Relaxed structures from a DFT study of these cases:
- an O vacancy with added N near the interface of amorphous HfO2 on amorphous InGa3Zn2O8
- an O vacancy near the interface of amorphous HfO2 on amorphous InGa3Zn2O8

They can include metastable forms and reference structures, such as a clean host or a free molecule. Learned potentials proposed many of the starting structures, and made any amorphous part.

A periodic cell (Ga30Hf40In10NO159Zn20, charge +1), relaxed in r2SCAN:
260
Lattice="11 0 0 0 11 0 0 0 25.96" pbc="T T T"
O 0.82 1.281 0.395
O 5.753 8.731 0.374
Ga 1.637 9.292 0.488
Zn 7.306 3.775 0.64
O 4.151 10.938 0.637
O 4.404 5.736 0.744
O 9.832 5.903 0.665
O 0.145 8.202 0.676
O 3.166 8.364 0.918
In 10.09 2.509 1.159
Zn 7.248 7.572 1.173
O 7.998 9.439 1.233
Zn 4.927 1.579 1.258
O 1.622 5.752 1.45
O 7.168 5.679 1.572
Zn 7.434 0.272 1.695
Ga 4.601 9.466 1.873
In 9.925 9.59 1.947
O 6.005 2.938 2.005
O 1.069 10.281 1.979
Ga 0.142 6.754 2.071
O 9.301 0.76 2.225
Ga 1.536 1.145 2.167
Zn 5.473 4.912 2.176
O 8.647 3.57 2.31
O 3.274 1.753 2.4
Ga 8.82 5.484 2.519
O 0.618 2.733 2.606
In 3.13 6.697 2.557
O 9.324 7.521 2.551
O 5.007 7.769 2.859
O 5.879 10.904 2.893
O 1.357 7.789 3.142
O 10.564 5.445 3.323
O 3.476 9.857 3.438
Zn 7.333 2.775 3.508
O 4.113 4.898 3.549
Zn 3.108 3.217 3.576
Ga 1.621 9.542 3.739
Zn 4.097 0.585 3.894
Ga 0.341 3.968 3.946
O 1.205 0.539 4.112
O 9.979 9.69 4.102
O 8.12 5.895 4.3
In 10.057 0.798 4.402
In 8.904 7.859 4.55
Ga 6.777 10.521 4.468
Ga 5.275 7.781 4.667
O 6.948 8.744 4.738
O 1.931 4.198 4.843
O 7.968 0.938 4.855
O 3.25 6.938 4.931
O 10.258 2.894 5.02
O 6.502 3.436 5.074
O 3.614 1.907 5.189
Ga 3.48 5.174 5.363
Ga 7.094 5.083 5.532
O 1.577 9.312 5.62
O 5.697 6.29 5.682
O 5.789 0.195 5.887
In 1.822 1.1 6.063
Zn 4.975 2.82 6.214
Ga 2.683 8.045 6.258
O 4.526 8.613 6.39
O 10.747 0.298 6.531
O 9.698 7.804 6.458
Zn 10.875 9.313 6.585
Ga 7.44 1.098 6.703
Ga 10.422 3.321 6.797
O 4.059 4.446 6.948
Ga 4.75 10.31 7.111
O 7.848 5.142 7.247
O 1.015 2.55 7.343
O 10.483 5.051 7.358
Zn 5.646 7.15 7.395
O 3.04 10.964 7.4
O 9.023 2.262 7.526
O 6.269 2.25 7.559
Ga 9.087 6.525 7.626
O 8.274 10.701 7.713
O 1.993 7.355 7.788
Ga 9.883 0.577 8.187
O 7.372 7.591 8.225
Zn 0.883 5.81 8.347
O 0.373 9.781 8.623
O 5.778 10.369 8.602
In 7.666 3.56 8.661
Ga 7.437 9.377 8.836
Ga 4.197 4.615 8.878
O 4.547 6.598 8.907
Ga 2.175 10.28 8.903
Zn 1.756 2.612 9.035
Zn 5.461 1.463 9.186
O 3.765 2.806 9.183
O 10.186 6.859 9.208
Ga 2.846 7.333 9.497
O 3.458 9.125 9.557
O 6.019 4.569 9.661
O 2.365 5.416 9.652
O 1.948 0.722 9.973
O 9.891 0.979 10.007
Ga 10.711 8.66 9.985
O 7.166 2.014 10.073
O 8.94 9.303 10.097
In 6.331 6.62 10.198
O 8.861 4.142 10.423
O 6.429 8.816 10.487
O 1.318 7.823 10.614
Ga 9.554 5.848 10.692
Ga 4.849 9.841 10.67
O 4.848 0.658 10.806
O 1.141 3.098 10.776
Ga 8.309 0.927 11.012
Zn 0.466 0.438 11.125
In 3.313 1.956 11.211
O 8.155 6.849 11.197
Zn 7.186 3.482 11.5
Ga 1.856 4.744 11.467
O 3.58 3.989 11.708
O 10.972 5.293 11.705
Ga 7.966 8.803 11.684
O 5.07 6.66 11.867
O 0.069 9.6 11.872
In 10.246 3.159 12.04
O 7.748 10.673 12.225
O 4.467 9.306 12.369
O 8.325 2.123 12.492
Ga 1.13 8.046 12.502
Ga 4.753 5.041 12.554
O 10.953 1.298 12.797
O 2.126 6.324 12.832
O 2.79 0.924 12.93
O 6.311 4.176 12.991
Zn 5.696 8.042 13.165
O 1.311 3.723 13.312
O 10.592 7.382 13.409
O 7.591 8.245 13.38
Zn 10.376 10.439 13.47
Zn 3.465 10.22 13.61
O 9.732 4.204 13.869
Hf 0.283 5.513 13.891
Hf 7.441 0.848 14.088
Hf 1.532 1.923 14.098
O 2.093 8.626 14.074
O 4.371 5.247 14.412
Zn 8.938 7.431 14.495
O 5.737 2.077 14.725
Hf 3.212 6.93 14.697
O 8.959 10.722 14.753
Hf 5.875 4.066 15.046
O 4.951 7.955 14.96
O 0.605 10.928 15.056
O 6.141 10.646 15.204
O 8.445 2.174 15.369
O 1.731 5.645 15.37
O 2.987 2.378 15.502
O 3.351 10.556 15.507
O 0.292 2.376 15.691
O 7.464 5.083 15.655
O 10.173 5.942 15.666
Hf 9.278 4.061 15.899
Hf 9.966 0.924 16.107
Hf 4.627 0.99 16.1
O 8.024 7.908 16.124
Hf 1.617 9.52 16.134
Hf 6.225 8.902 16.354
O 2.734 7.687 16.592
O 0.055 8.162 16.663
Hf 1.876 3.038 17.143
O 5.506 4.087 17.064
Hf 0.789 6.269 17.068
O 0.058 4.163 17.167
O 5.575 7.251 17.547
O 10.241 10.461 17.482
O 6.018 1.283 17.551
Hf 9.211 8.611 17.642
O 8.557 4.391 17.831
Hf 6.917 5.669 17.784
O 5.005 9.788 17.818
O 7.581 9.821 17.762
O 3.581 1.932 17.878
O 9.594 1.929 17.893
O 2.239 10.099 17.894
O 2.295 4.863 18.007
Hf 3.777 8.134 18.4
O 1.133 1.771 18.507
O 8.294 7.002 18.666
Hf 5.37 2.895 18.774
O 10.87 5.845 18.905
Hf 10.155 3.745 18.994
O 1.752 7.566 18.98
Hf 6.515 0.012 19.13
Hf 10.177 0.495 19.247
Hf 2.78 0.537 19.284
O 6.277 4.799 19.499
O 10.216 8.569 19.485
O 3.935 6.468 19.614
O 7.038 2.206 19.725
Hf 1.89 5.663 19.895
O 4.743 0.965 19.964
O 8.435 10.864 20.049
O 3.377 9.453 20.067
O 0.884 10.843 20.171
O 0.875 3.931 20.327
Hf 9.53 6.735 20.283
O 4.287 3.479 20.398
O 9.998 2.144 20.469
O 9.084 4.734 20.496
Hf 1.092 8.842 20.462
O 6.232 9.707 20.73
O 2.476 1.606 21.122
Hf 7.616 3.482 21.213
Hf 4.826 5.369 21.158
O 0.435 6.866 21.261
Hf 0.686 2.318 21.562
O 8.334 7.667 21.617
O 2.765 5.676 21.726
Hf 4.517 9.079 21.837
Hf 8.114 9.734 21.761
O 5.328 7.216 21.941
O 10.257 9.662 21.931
Hf 4.324 2.004 21.974
O 6.72 5.059 22.069
O 2.316 8.55 22.111
O 6.348 2.186 22.357
O 4.48 10.956 22.566
O 4.329 3.958 22.85
O 8.776 3.058 22.858
Hf 1.671 6.835 23.016
O 0.654 3.499 23.172
Hf 7.131 6.834 23.168
O 8.276 0.092 23.329
O 0.518 1.029 23.273
O 6.835 8.936 23.251
O 8.942 5.869 23.71
Hf 10.952 10.122 23.71
O 0.383 8.167 23.912
O 3.305 1.63 23.969
O 4.158 8.822 23.994
Hf 7.45 1.884 24.055
Hf 9.935 4.191 24.146
O 0.383 5.792 24.403
O 5.669 6.162 24.445
O 2.905 6.261 24.576
Hf 3.893 10.761 24.562
Hf 1.492 2.202 24.723
Hf 4.549 4.437 24.731
O 6.029 0.313 24.754
O 1.867 10.243 24.879
Hf 7.528 9.729 25.043
O 6.08 3.26 25.085
Hf 9.933 7.243 25.132
O 7.92 7.632 25.121
O 9.592 9.65 25.06
O 8.765 2.965 25.421
O 2.792 3.691 25.453
Hf 4.431 7.414 25.457
O 0.23 3.649 25.69
Ga 1.586 5.095 25.735
N 7.049 0.72 25.792

A periodic cell (Ga30Hf40In10NO159Zn20, charge +1), relaxed in r2SCAN:
260
Lattice="11 0 0 0 11 0 0 0 25.96" pbc="T T T"
N 8.361 1.292 0.032
Ga 1.163 4.821 0.001
O 0.807 1.286 0.413
O 5.905 8.721 0.459
Ga 1.662 9.358 0.52
O 4.083 10.906 0.631
O 8.159 10.926 0.567
O 0.089 8.287 0.746
Zn 7.184 2.737 0.766
O 4.378 5.724 0.812
O 9.753 6.064 0.877
O 3.196 8.344 0.905
Zn 4.723 1.69 1.139
In 9.957 2.347 1.176
O 1.585 5.72 1.473
O 7.067 5.735 1.656
Zn 6.83 7.675 1.888
In 9.808 9.917 1.865
Ga 4.518 9.607 1.977
O 1.091 10.323 2
Ga 0.209 6.821 2.055
Ga 1.403 1.226 2.24
Zn 5.467 4.672 2.15
O 5.952 2.777 2.27
O 3.178 1.801 2.368
O 8.615 3.527 2.357
O 8.563 8.327 2.366
O 0.659 2.999 2.456
Ga 8.752 5.378 2.492
In 3.179 6.682 2.546
O 9.779 0.839 2.578
O 5.071 7.853 2.887
O 5.695 10.892 2.887
O 1.408 7.757 3.138
O 10.448 5.675 3.365
O 4.104 4.92 3.543
O 3.349 9.847 3.503
Zn 7.409 2.622 3.632
Zn 3.015 3.266 3.553
Zn 4.016 0.629 3.837
Ga 1.448 9.545 3.777
Ga 0.274 4.102 3.878
O 10.315 9.594 4.098
O 1.242 0.681 4.169
O 8.057 6.082 4.168
Ga 6.69 10.594 4.359
In 8.906 8.012 4.462
In 10.124 0.79 4.596
Ga 5.27 7.859 4.734
O 7.971 0.934 4.843
O 1.865 4.326 4.801
O 6.931 8.846 4.802
O 3.316 6.997 4.924
O 10.246 3.006 4.992
O 3.646 2.008 5.149
O 6.589 3.529 5.096
Ga 3.447 5.21 5.347
Ga 7.152 5.193 5.479
O 5.741 6.355 5.695
O 1.586 9.35 5.671
O 5.785 0.244 5.879
In 1.907 1.2 6.086
Zn 5.032 2.911 6.152
Ga 2.701 8.083 6.257
O 9.656 7.871 6.414
O 4.534 8.653 6.436
O 10.794 0.331 6.605
Ga 7.382 1.077 6.687
Zn 10.909 9.309 6.652
Ga 10.45 3.411 6.765
O 4.049 4.493 6.927
Ga 4.766 10.359 7.114
O 7.894 5.2 7.202
O 1.045 2.644 7.323
O 10.509 5.133 7.337
O 3.071 0.034 7.422
Zn 5.666 7.177 7.416
O 6.275 2.291 7.542
O 9.062 2.333 7.509
Ga 9.106 6.59 7.605
O 8.281 10.752 7.714
O 2.025 7.365 7.783
Ga 9.853 0.679 8.193
O 7.389 7.623 8.241
Zn 0.908 5.839 8.348
In 7.677 3.603 8.613
O 0.414 9.764 8.64
O 5.801 10.414 8.601
Ga 7.449 9.411 8.834
Ga 4.199 4.644 8.856
O 4.556 6.622 8.917
Ga 2.191 10.31 8.899
Zn 1.753 2.649 9.033
Zn 5.459 1.515 9.175
O 3.766 2.839 9.18
O 10.195 6.9 9.207
Ga 2.861 7.361 9.499
O 6.033 4.595 9.631
O 3.473 9.157 9.558
O 2.376 5.435 9.654
O 1.944 0.753 9.967
O 9.891 1.011 10.017
O 7.178 2.046 10.041
Ga 10.724 8.677 9.998
O 8.947 9.338 10.1
In 6.34 6.639 10.201
O 8.864 4.168 10.4
O 6.427 8.834 10.481
O 1.339 7.826 10.626
Ga 9.559 5.87 10.675
Ga 4.86 9.874 10.669
O 4.858 0.692 10.799
O 1.13 3.121 10.773
Ga 8.293 0.949 11.001
Zn 0.467 0.444 11.117
In 3.312 1.97 11.208
O 8.164 6.87 11.198
Zn 7.189 3.504 11.471
Ga 1.854 4.763 11.461
O 3.571 3.997 11.717
O 10.968 5.313 11.704
Ga 7.961 8.824 11.67
O 5.075 6.667 11.87
O 0.078 9.601 11.867
In 10.238 3.167 12.019
O 7.714 10.694 12.206
O 4.476 9.332 12.368
O 8.319 2.136 12.48
Ga 4.756 5.046 12.548
Ga 1.14 8.043 12.506
O 10.947 1.301 12.789
O 2.127 6.321 12.841
O 2.784 0.925 12.923
O 6.31 4.17 12.978
Zn 5.69 8.058 13.163
O 1.301 3.727 13.308
O 10.6 7.392 13.427
O 7.585 8.272 13.367
Zn 10.384 10.436 13.459
Zn 3.456 10.223 13.612
O 9.722 4.201 13.858
Hf 0.274 5.509 13.892
Hf 7.426 0.831 14.07
Hf 1.52 1.927 14.082
O 2.102 8.617 14.082
O 4.371 5.233 14.411
Zn 8.935 7.46 14.47
O 5.722 2.057 14.7
Hf 3.211 6.91 14.702
O 8.95 10.706 14.723
Hf 5.87 4.045 15.031
O 4.946 7.942 14.958
O 0.604 10.905 15.048
O 6.139 10.631 15.22
O 8.434 2.156 15.349
O 1.725 5.623 15.369
O 2.972 2.367 15.5
O 3.354 10.541 15.515
O 0.276 2.355 15.675
O 7.45 5.062 15.657
O 10.17 5.917 15.672
Hf 9.267 4.042 15.883
Hf 9.954 0.898 16.084
Hf 4.617 0.987 16.086
O 8.015 7.901 16.101
Hf 1.609 9.494 16.129
Hf 6.213 8.874 16.361
O 2.729 7.655 16.599
O 0.057 8.129 16.663
Hf 1.857 3.001 17.141
O 5.495 4.026 17.052
Hf 0.785 6.236 17.067
O 0.044 4.125 17.166
O 10.227 10.417 17.448
O 5.556 7.201 17.541
O 5.994 1.236 17.556
Hf 9.204 8.563 17.633
O 8.531 4.337 17.823
Hf 6.89 5.618 17.787
O 7.572 9.773 17.776
O 3.559 1.907 17.88
O 9.573 1.881 17.868
O 5.008 9.727 17.867
O 2.25 10.053 17.888
O 2.287 4.828 18.011
Hf 3.758 8.094 18.411
O 1.108 1.698 18.478
O 8.291 6.942 18.639
Hf 5.343 2.845 18.774
O 10.849 5.8 18.897
Hf 10.12 3.692 18.975
O 1.734 7.522 18.996
Hf 6.486 10.952 19.133
Hf 10.177 0.441 19.212
Hf 2.754 0.49 19.283
O 6.246 4.743 19.499
O 10.208 8.515 19.48
O 7.01 2.143 19.733
O 3.927 6.448 19.662
Hf 1.863 5.615 19.901
O 4.715 0.931 19.955
O 8.433 10.81 20.04
O 3.337 9.414 20.089
O 0.864 10.78 20.165
O 0.84 3.879 20.292
Hf 9.528 6.674 20.265
O 9.972 2.09 20.422
O 4.271 3.439 20.42
O 9.058 4.671 20.508
Hf 1.076 8.779 20.506
O 6.21 9.667 20.757
O 2.433 1.589 21.103
Hf 7.589 3.396 21.209
Hf 4.793 5.31 21.186
O 0.419 6.798 21.274
Hf 0.636 2.282 21.543
O 8.253 7.623 21.519
O 2.725 5.56 21.73
Hf 8.133 9.681 21.731
Hf 4.465 9.042 21.848
O 10.298 9.528 21.927
Hf 4.272 1.979 21.974
O 5.285 7.154 22.037
O 6.718 5.007 22.061
O 2.352 8.413 22.134
O 6.305 2.141 22.392
O 4.362 10.927 22.497
O 8.8 2.868 22.79
O 4.34 3.918 22.905
O 0.602 3.463 23.143
Hf 1.67 6.717 23.068
Hf 7.109 6.815 23.072
O 0.427 0.952 23.22
O 6.896 8.89 23.246
O 8.383 0.047 23.273
O 9.046 5.987 23.547
Hf 10.886 10.048 23.724
O 0.431 8.116 23.949
O 3.231 1.627 23.951
Hf 7.455 1.663 24.032
Hf 9.78 4.192 23.979
O 4.263 8.849 24.063
O 3.095 6.288 24.443
O 0.364 5.747 24.544
O 5.776 5.966 24.578
Hf 3.993 10.804 24.554
O 6.081 0.187 24.682
Hf 1.382 2.075 24.672
Hf 4.321 4.356 24.813
O 9.454 9.351 24.947
O 1.825 10.254 24.862
O 8.098 3.772 25.135
O 7.85 7.427 25.142
Hf 7.348 9.586 25.128
Hf 9.931 7.289 25.15
O 2.502 3.697 25.423
Hf 4.443 7.387 25.479
O 5.436 2.902 25.573
O 10.833 3.496 25.603
Zn 7.373 5.506 25.73

A periodic cell (Ga30Hf40In10NO159Zn20, net moment 1 μB), relaxed in r2SCAN:
260
Lattice="11 0 0 0 11 0 0 0 25.96" pbc="T T T"
N 8.207 1.439 0.035
O 5.219 3.436 0.014
O 6.222 8.45 0.099
Ga 0.786 4.872 0.195
O 0.688 1.382 0.41
Ga 1.736 9.39 0.567
O 4.306 0.014 0.654
O 4.407 5.936 0.752
O 0.285 8.22 0.895
O 3.377 8.533 0.903
Zn 4.722 1.894 1.041
O 10.227 5.884 0.955
In 9.78 2.421 1.161
O 7.795 10.086 1.236
O 7.128 5.686 1.588
Zn 7.223 0.937 1.691
O 1.752 5.545 1.668
Zn 6.948 7.733 1.778
In 9.773 9.772 1.908
Zn 5.588 4.422 1.95
O 1.065 10.399 1.983
Ga 4.477 9.762 2.094
Ga 1.397 1.292 2.193
O 3.131 2.011 2.248
Ga 0.456 6.805 2.275
O 8.838 7.76 2.334
O 6.139 2.503 2.392
O 0.591 3.056 2.416
O 9.47 0.819 2.546
Ga 8.816 5.598 2.505
In 3.425 6.762 2.478
O 8.941 3.724 2.629
Zn 2.568 3.836 2.723
O 5.204 8.036 2.868
O 5.799 10.948 2.963
O 1.695 7.874 3.12
O 4.191 4.867 3.35
O 3.37 10.166 3.519
O 10.517 5.858 3.574
Zn 4.145 1.025 3.713
Zn 7.576 2.857 3.684
Ga 1.538 9.666 3.759
Ga 0.079 4.101 3.894
O 10.293 9.553 4.018
O 1.177 0.729 4.122
O 8.066 6.023 4.25
In 9.021 7.884 4.503
Ga 6.749 10.594 4.471
In 10.092 0.757 4.559
O 1.826 4.306 4.583
Ga 5.426 7.834 4.725
O 7.074 8.832 4.758
O 3.449 6.872 4.87
O 8.02 0.912 4.956
O 10.215 2.958 5.053
O 6.657 3.498 5.201
Ga 3.436 5.013 5.158
O 3.693 2.002 5.257
Ga 7.191 5.166 5.577
O 1.615 9.278 5.61
O 5.85 6.387 5.748
O 5.843 0.219 5.959
In 1.933 1.257 6.026
Ga 2.749 7.984 6.142
Zn 5.064 2.894 6.198
O 4.558 8.654 6.36
O 9.72 7.866 6.465
O 10.813 0.299 6.583
Zn 10.996 9.289 6.677
Ga 7.427 1.08 6.761
Ga 10.44 3.382 6.816
O 4.04 4.506 6.851
Ga 4.735 10.349 7.108
O 1.057 2.642 7.32
O 10.53 5.125 7.318
O 7.936 5.179 7.292
O 3.035 0.005 7.393
Zn 5.652 7.221 7.431
O 6.297 2.281 7.6
O 9.085 2.297 7.581
Ga 9.12 6.593 7.644
O 2.037 7.389 7.726
O 8.296 10.739 7.794
Ga 9.909 0.616 8.212
Zn 0.939 5.842 8.287
O 7.4 7.623 8.251
O 5.767 10.368 8.616
In 7.686 3.578 8.673
O 0.398 9.783 8.662
Ga 4.202 4.642 8.784
O 4.55 6.63 8.903
Ga 7.444 9.399 8.864
Ga 2.194 10.312 8.887
Zn 1.773 2.635 9.023
Zn 5.467 1.492 9.192
O 3.772 2.841 9.158
O 10.208 6.885 9.225
Ga 2.855 7.364 9.459
O 6.013 4.594 9.597
O 2.378 5.433 9.611
O 3.46 9.155 9.569
O 1.956 0.751 9.965
O 9.913 0.987 10.044
Ga 10.727 8.667 10.018
O 7.181 2.023 10.094
O 8.952 9.312 10.136
In 6.337 6.617 10.192
O 8.874 4.141 10.445
O 6.431 8.812 10.496
O 1.348 7.813 10.609
Ga 9.566 5.853 10.686
Ga 4.863 9.858 10.671
O 4.851 0.68 10.802
O 1.143 3.117 10.765
Ga 8.312 0.906 11.017
Zn 0.497 0.428 11.134
In 3.319 1.974 11.204
O 8.157 6.836 11.198
Ga 1.86 4.777 11.42
Zn 7.218 3.451 11.538
O 3.559 3.999 11.702
O 10.994 5.31 11.688
Ga 7.963 8.783 11.692
O 5.089 6.669 11.872
O 0.104 9.592 11.86
In 10.268 3.133 12.004
O 7.699 10.659 12.217
O 4.505 9.336 12.384
O 8.347 2.086 12.503
Ga 4.745 5.049 12.532
Ga 1.158 8.03 12.495
O 10.972 1.28 12.806
O 2.134 6.313 12.827
O 2.808 0.912 12.92
O 6.269 4.134 12.978
Zn 5.702 8.046 13.188
O 1.3 3.713 13.321
O 10.606 7.395 13.4
O 7.604 8.228 13.389
Zn 10.39 10.394 13.464
Zn 3.458 10.203 13.628
O 9.722 4.192 13.801
Hf 0.273 5.51 13.866
Hf 7.426 0.79 14.077
Hf 1.548 1.92 14.079
O 2.115 8.608 14.07
O 4.33 5.231 14.387
Zn 8.941 7.43 14.522
O 5.736 2.022 14.691
Hf 3.201 6.916 14.71
O 8.945 10.666 14.723
Hf 5.79 4.016 15.035
O 4.943 7.931 14.976
O 0.581 10.825 15.039
O 8.464 2.127 15.325
O 6.138 10.602 15.263
O 1.693 5.651 15.366
O 3.022 2.406 15.473
O 3.335 10.541 15.532
O 7.377 5.053 15.601
O 10.104 5.941 15.611
O 0.363 2.245 15.714
Hf 9.185 4.058 15.803
Hf 9.958 0.851 16.086
Hf 4.605 0.983 16.08
O 7.982 7.887 16.145
Hf 1.583 9.47 16.159
Hf 6.194 8.848 16.416
O 2.727 7.67 16.606
O 0.023 8.104 16.696
O 5.438 3.958 17.035
Hf 1.847 3.005 17.112
O 10.996 4.131 17.059
Hf 0.717 6.209 17.073
O 5.519 7.149 17.549
O 10.172 10.371 17.46
O 5.932 1.18 17.588
O 8.486 4.257 17.716
Hf 9.164 8.496 17.721
Hf 6.893 5.588 17.803
O 9.535 1.816 17.852
O 3.507 1.896 17.87
O 7.529 9.711 17.885
O 2.166 10.123 17.894
O 2.219 4.824 18.012
O 4.983 9.663 17.951
Hf 3.735 8.043 18.429
O 1.069 1.792 18.509
O 8.274 6.848 18.665
Hf 5.27 2.824 18.778
Hf 10.11 3.633 18.887
O 10.795 5.782 18.904
O 1.701 7.508 18.978
Hf 10.078 0.384 19.23
Hf 6.409 10.932 19.198
Hf 2.662 0.537 19.309
O 6.207 4.681 19.461
O 10.163 8.484 19.545
O 6.93 2.07 19.721
O 3.876 6.412 19.67
Hf 1.798 5.607 19.916
O 4.616 0.941 19.971
O 3.256 9.4 20.087
O 8.363 10.797 20.113
O 8.923 4.551 20.249
O 0.784 10.786 20.183
O 0.75 3.905 20.328
O 9.931 2.06 20.36
O 4.222 3.465 20.441
Hf 9.479 6.544 20.43
Hf 1.033 8.771 20.474
O 6.128 9.787 20.958
O 2.344 1.65 21.142
Hf 7.538 3.372 21.122
Hf 4.716 5.347 21.237
O 0.426 6.824 21.252
O 8.032 7.716 21.294
Hf 0.521 2.305 21.558
O 2.662 5.602 21.763
Hf 8.078 9.65 21.805
Hf 4.348 9.083 21.876
Hf 4.197 2.041 22.009
O 6.623 4.951 21.997
O 5.277 7.222 22.026
O 10.199 9.521 22.013
O 2.265 8.468 22.163
O 6.265 2.149 22.397
O 9.153 5.788 22.442
O 4.176 0.009 22.521
O 8.858 2.829 22.628
O 4.265 3.954 22.947
Hf 7.24 6.683 22.958
O 0.496 3.535 23.125
Hf 1.596 6.783 23.08
O 0.386 0.984 23.265
O 8.524 0.017 23.464
O 7.266 8.699 23.519
Hf 9.649 4.381 23.794
Hf 10.711 10.148 23.786
Hf 7.525 1.809 23.978
O 0.359 8.215 24.018
O 4.279 8.979 24.012
O 3.177 1.766 24.079
O 3.056 6.424 24.409
O 0.254 5.816 24.498
O 5.759 6.009 24.477
O 6.059 0.339 24.601
Hf 3.906 10.897 24.574
Hf 1.258 2.226 24.69
O 8.441 6.397 24.748
O 7.945 3.695 24.756
Hf 4.062 4.546 24.825
O 1.85 10.306 24.936
Hf 7.403 9.919 25.192
O 9.472 9.376 25.291
Hf 10.1 7.343 25.366
Hf 4.59 7.485 25.371
O 10.601 3.531 25.517
O 2.248 3.893 25.463
Zn 7.107 5.131 25.709
